Relaxed surfaces of LuTe4LiZn2 (R3m)

Miller indices refer to the conventional cell with roughly a = 4.3 Å, c = 43.3 Å. A slab's termination, or an adsorbate's site, needn't be the most stable one. Unless it was free, the lattice is the bulk crystal's, which may come from another functional.

A (0001) slab (2 Li, 2 Lu, 8 Te and 4 Zn atoms), relaxed in r2SCAN+rVV10 with the first 6 atoms held:
16
Lattice="4.2978 0 0 0 7.4439 0 0 0 29.7584" pbc="T T F"
Te 2.149 1.241 13.833
Te 0 4.963 13.833
Zn 0 2.481 14.643
Zn 2.149 6.203 14.643
Te 0 2.481 17.339
Te 2.149 6.203 17.339
Li 0 4.96 8.773
Te 0 0.003 10.126
Te 2.149 3.761 10.196
Zn 2.149 1.199 11.13
Zn 0 5.077 11.294
Lu 2.149 3.743 19.039
Lu 0 7.425 19
Te 0 5.001 20.748
Te 2.149 1.209 20.779
Li 0 2.534 21.716

A (11-20) slab (5 Li, 5 Lu, 20 Te and 10 Zn atoms), relaxed in r2SCAN+rVV10:
40
Lattice="7.4439 0 0 2.4813 14.5184 0 0 0 23.8355" pbc="T T F"
Te 2.47 5.94 7.4
Te 7.413 9.404 7.438
Te 4.835 12.908 7.369
Te 5.087 1.548 7.511
Li 2.999 3.376 7.901
Lu 9.869 14.402 8.009
Zn 7.68 6.892 8.165
Zn 5.186 10.441 8.158
Li 6.166 2.963 9.639
Lu 6.182 14.413 9.624
Te 6.063 5.665 9.75
Zn 3.567 6.544 9.669
Zn 8.529 9.944 9.717
Te 1.286 1.769 9.775
Te 3.606 9.255 9.786
Te 8.61 12.685 9.892
Te 4.942 1.641 11.918
Li 2.585 3.111 11.918
Te 2.388 5.769 11.918
Zn 7.298 6.497 11.918
Te 7.303 9.208 11.918
Zn 4.828 10.12 11.918
Te 4.968 12.814 11.918
Lu 2.484 14.451 11.918
Te 8.61 12.685 13.943
Te 3.606 9.255 14.05
Te 1.286 1.769 14.06
Te 6.063 5.665 14.086
Zn 8.529 9.944 14.118
Li 6.166 2.963 14.197
Zn 3.567 6.544 14.167
Lu 6.182 14.413 14.211
Zn 7.68 6.892 15.671
Zn 5.186 10.441 15.677
Lu 9.869 14.402 15.827
Li 2.999 3.376 15.935
Te 5.087 1.548 16.325
Te 2.47 5.94 16.436
Te 7.413 9.404 16.398
Te 4.835 12.908 16.467

A (0001) slab (1 Li, 1 Lu, 4 Te and 2 Zn atoms), relaxed in r2SCAN+rVV10 with the first 4 atoms held:
8
Lattice="4.2978 0 0 -2.1489 3.722 0 0 0 27.0623" pbc="T T F"
Te 0 2.481 11.057
Li 0 0 12.419
Te 0 0 15.093
Zn 2.149 1.241 15.947
Te 0 0 7.572
Lu 2.149 1.241 9.181
Zn 0 2.481 18.109
Te 2.149 1.241 18.755

A (0001) slab (1 Li, 1 Lu, 4 Te and 2 Zn atoms), relaxed in r2SCAN+rVV10 with the first 4 atoms held:
8
Lattice="4.2978 0 0 -2.1489 3.722 0 0 0 27.0623" pbc="T T F"
Te 0 2.481 11.057
Li 0 0 12.419
Te 0 0 15.093
Zn 2.149 1.241 15.947
Te 0 0 7.568
Lu 2.149 1.241 9.174
Zn 0 2.481 18.02
Te 2.149 1.241 18.779

A (0 1 -1 11) slab (4 Li, 4 Lu, 16 Te and 8 Zn atoms), relaxed in r2SCAN+rVV10 with the first 12 atoms held:
32
Lattice="4.2978 0 0 2.1489 19.9256 0 0 0 25.7824" pbc="T T F"
Te 4.298 1.65 10.878
Li 2.149 3.492 10.907
Zn 4.298 12.858 11.197
Te 2.149 11.418 11.547
Zn 4.298 6.912 12.419
Te 2.149 5.441 12.739
Te 4.298 14.823 13.044
Lu 2.149 16.872 13.267
Li 4.298 0.943 13.619
Te 4.298 19.026 13.59
Zn 2.149 10.309 13.909
Te 4.298 8.869 14.258
Te 4.298 19.892 7.561
Lu 4.298 1.945 8.003
Te 2.149 4.066 7.963
Li 4.298 5.636 8.376
Te 4.298 13.748 8.713
Zn 2.149 15.053 9.194
Te 4.298 7.907 9.865
Zn 2.149 9.216 10.27
Te 2.149 17.373 10.296
Lu 4.298 19.427 10.505
Te 4.298 2.945 15.333
Zn 2.149 4.442 15.267
Lu 4.298 14.124 15.839
Te 2.149 12.136 15.882
Zn 4.298 7.23 16.277
Te 2.149 16.267 16.265
Li 4.298 18.127 16.618
Te 2.149 6.226 17.215
Zn 4.298 1.267 17.323
Te 2.149 0.282 18.27

A (01-18) slab (4 Li, 4 Lu, 16 Te and 8 Zn atoms), relaxed in r2SCAN+rVV10 with the first 14 atoms held:
32
Lattice="4.2978 0 0 0 17.5867 0 0 0 27.1244" pbc="T T F"
Te 0 16.875 11.26
Li 0 8.946 11.85
Lu 0 4.942 12.119
Te 2.149 7.121 12.105
Te 2.149 2.883 12.214
Zn 2.149 12.558 12.817
Te 0 11.153 13.359
Zn 0 16.144 13.765
Te 2.149 14.775 14.332
Li 2.149 6.845 14.923
Lu 2.149 2.842 15.191
Te 0 5.02 15.178
Te 0 0.783 15.287
Zn 0 10.457 15.889
Te 2.149 1.195 8.063
Zn 0 2.529 8.412
Te 0 9.07 8.804
Te 0 5.043 9
Lu 2.149 7.078 9.248
Li 2.149 10.688 9.182
Te 2.149 13.17 10.118
Zn 0 14.508 10.35
Zn 2.149 0.672 10.647
Te 2.149 9.027 16.278
Zn 2.149 13.895 16.979
Te 0 12.529 17.505
Lu 0 0.498 18.164
Te 2.149 2.736 18.224
Zn 2.149 7.734 18.525
Te 2.149 16.169 18.488
Li 0 4.521 18.597
Te 0 6.956 19.651
